Relaxed structures: Pnnm CrB4(001) on R-3m Sr3V2O8(0001)

2 cells of CrB4(001) on 2 of Sr3V2O8(0001), with [010] along [1-210]; the film is strained by +2.7% and +2.3% in the plane and −0.9% along its normal. The learned potential PET-MAD placed the film on the substrate, for up to three pairs of terminations. DFT then relaxed up to 6 Å on each side of the interface, with the rest of the substrate held and the rest of the film rigid, and the same atoms of each slab alone.

The interface (56 B, 14 Cr, 48 O, 18 Sr and 12 V atoms), relaxed in r2SCAN+rVV10:
148
Lattice="5.5787 0 0 0 9.6626 0 0 0 43.2" pbc="T T F"
Sr 5.482 0.011 7.222
Sr 2.693 4.842 7.222
O 2.416 0.122 7.463
O 5.205 4.954 7.463
O 4.235 2.178 7.651
O 1.445 7.01 7.651
O 1.511 2.726 7.851
O 4.301 7.558 7.851
V 2.739 1.606 8.234
V 5.528 6.438 8.234
O 2.981 4.674 9.501
O 0.191 9.505 9.501
Sr 5.414 3.414 9.639
Sr 2.624 8.245 9.639
O 2.885 1.289 9.907
O 0.095 6.12 9.907
V 5.573 0.002 11.18
V 2.783 4.833 11.18
O 5.508 1.635 11.675
O 1.397 3.992 11.712
O 2.719 6.466 11.675
O 4.187 8.823 11.712
O 4.156 4.078 11.847
O 1.367 8.909 11.847
Sr 2.789 1.61 12.319
Sr 0 6.442 12.319
Sr 0 3.221 13.739
Sr 2.789 8.052 13.739
O 1.395 0.806 14.337
O 4.183 0.806 14.337
O 2.789 3.22 14.337
O 1.394 5.637 14.337
O 4.185 5.637 14.337
O 0 8.051 14.337
V 0 0 14.922
V 2.789 4.831 14.922
O 0 3.221 16.149
O 2.789 8.052 16.149
Sr 2.789 1.61 16.385
Sr 0 6.442 16.385
O 0 0 16.621
O 2.789 4.831 16.621
V 0 3.221 17.848
V 2.789 8.052 17.848
O 2.789 0.001 18.433
O 1.395 2.415 18.433
O 4.183 2.415 18.433
O 0 4.832 18.433
O 1.394 7.247 18.433
O 4.185 7.247 18.433
Sr 0 0 19.031
Sr 2.789 4.831 19.031
Sr 2.789 1.61 20.451
Sr 0 6.442 20.451
O 0.09 1.67 20.91
O 2.696 6.501 20.917
O 1.3 4.161 21.039
O 1.498 8.994 21.045
O 4.073 3.945 21.077
O 4.303 8.764 21.07
V 5.55 3.235 21.582
V 2.825 8.065 21.586
O 3.317 1.282 22.923
O 5.067 6.11 22.947
Sr 0.058 0.21 23.021
Sr 2.729 5.058 23.038
O 0.101 3.016 23.25
O 2.713 7.848 23.257
V 2.979 1.675 24.559
V 5.411 6.508 24.584
O 2.841 3.338 24.817
O 0.034 8.17 24.815
O 1.493 0.964 24.927
O 1.287 5.754 24.973
Sr 0.31 3.257 25.582
Sr 2.508 8.201 25.584
O 4.161 1.036 25.695
O 4.197 5.951 25.733
Cr 4.161 0.971 27.741
Cr 4.17 5.809 27.739
B 2.359 1.967 27.847
B 0.379 9.626 27.816
B 1.979 0.32 27.934
B 0.763 1.607 27.942
B 0.368 4.826 27.886
B 1.97 5.128 27.923
B 2.369 6.757 27.917
B 0.768 6.46 27.951
B 3.46 2.628 29.022
B 4.851 4.143 29.039
B 3.471 7.465 29.044
B 4.864 8.976 29.014
B 5.147 2.3 29.057
Cr 1.37 3.389 29.084
B 3.167 4.472 29.055
B 5.15 7.134 29.062
Cr 1.374 8.209 29.082
B 3.173 9.304 29.056
B 2.118 0.172 30.507
Cr 4.161 0.971 30.515
B 0.625 1.768 30.508
B 2.378 2.05 30.51
B 0.367 4.726 30.516
B 2.121 4.998 30.51
Cr 4.161 5.802 30.52
B 0.622 6.602 30.513
B 2.376 6.875 30.518
B 0.365 9.552 30.508
B 5.163 2.309 31.914
B 3.421 2.583 31.915
Cr 1.372 3.385 31.915
B 4.902 4.19 31.915
B 3.158 4.462 31.914
B 5.163 7.14 31.914
B 3.421 7.414 31.915
Cr 1.372 8.216 31.915
B 4.902 9.022 31.915
B 3.158 9.294 31.914
B 2.101 0.186 33.3
Cr 4.161 0.972 33.283
B 0.643 1.753 33.302
B 2.377 2.06 33.299
B 0.366 4.713 33.301
B 2.101 5.017 33.3
Cr 4.161 5.803 33.283
B 0.643 6.584 33.302
B 2.377 6.891 33.299
B 0.366 9.544 33.301
B 5.163 2.309 34.743
Cr 1.372 3.385 34.687
B 3.162 4.46 34.741
B 5.163 7.14 34.743
Cr 1.372 8.217 34.687
B 3.162 9.291 34.741
B 3.431 2.633 34.767
B 4.893 4.14 34.77
B 3.431 7.465 34.767
B 4.893 8.971 34.77
B 2.017 0.312 35.887
B 0.731 1.626 35.886
B 2.017 5.143 35.887
B 0.731 6.458 35.886
Cr 4.162 0.969 35.954
B 2.371 1.964 35.966
B 0.376 4.807 35.972
Cr 4.162 5.8 35.954
B 2.371 6.795 35.966
B 0.376 9.639 35.972

The strained slab of Pnnm CrB4(001) alone (56 B and 14 Cr atoms), relaxed in r2SCAN+rVV10:
70
Lattice="5.5787 0 0 0 9.6626 0 0 0 21.6" pbc="T T F"
B 2.388 1.973 6.693
B 0.364 4.83 6.692
B 2.388 6.804 6.693
B 0.364 9.661 6.692
B 1.99 0.338 6.796
Cr 4.166 0.986 6.769
B 0.763 1.633 6.797
B 1.99 5.169 6.796
Cr 4.166 5.817 6.769
B 0.763 6.465 6.797
B 3.454 2.65 7.923
B 4.877 4.154 7.923
B 3.454 7.481 7.923
B 4.877 8.985 7.923
B 5.16 2.327 7.957
Cr 1.376 3.402 7.974
B 3.171 4.476 7.957
B 5.16 7.159 7.957
Cr 1.376 8.233 7.974
B 3.171 9.308 7.957
B 2.119 0.185 9.395
Cr 4.165 0.987 9.43
B 0.633 1.788 9.396
B 2.382 2.069 9.393
B 0.37 4.735 9.392
B 2.119 5.016 9.395
Cr 4.165 5.818 9.43
B 0.633 6.619 9.396
B 2.382 6.9 9.393
B 0.37 9.566 9.392
B 5.168 2.325 10.803
B 3.426 2.599 10.803
Cr 1.376 3.402 10.804
B 4.906 4.207 10.803
B 3.162 4.479 10.803
B 5.168 7.157 10.803
B 3.426 7.431 10.803
Cr 1.376 8.233 10.804
B 4.906 9.038 10.803
B 3.162 9.31 10.803
B 2.106 0.203 12.189
Cr 4.166 0.989 12.171
B 0.647 1.77 12.19
B 2.382 2.077 12.187
B 0.37 4.73 12.19
B 2.106 5.034 12.189
Cr 4.166 5.82 12.171
B 0.647 6.601 12.19
B 2.382 6.908 12.187
B 0.37 9.561 12.19
B 5.168 2.326 13.632
Cr 1.377 3.402 13.576
B 3.167 4.477 13.629
B 5.168 7.157 13.632
Cr 1.377 8.233 13.576
B 3.167 9.308 13.629
B 3.435 2.65 13.656
B 4.897 4.157 13.659
B 3.435 7.481 13.656
B 4.897 8.988 13.659
B 2.022 0.329 14.775
Cr 4.167 0.985 14.842
B 0.735 1.643 14.775
B 2.022 5.16 14.775
Cr 4.167 5.817 14.842
B 0.735 6.474 14.775
B 2.375 1.98 14.854
B 0.381 4.824 14.86
B 2.375 6.812 14.854
B 0.381 9.655 14.86
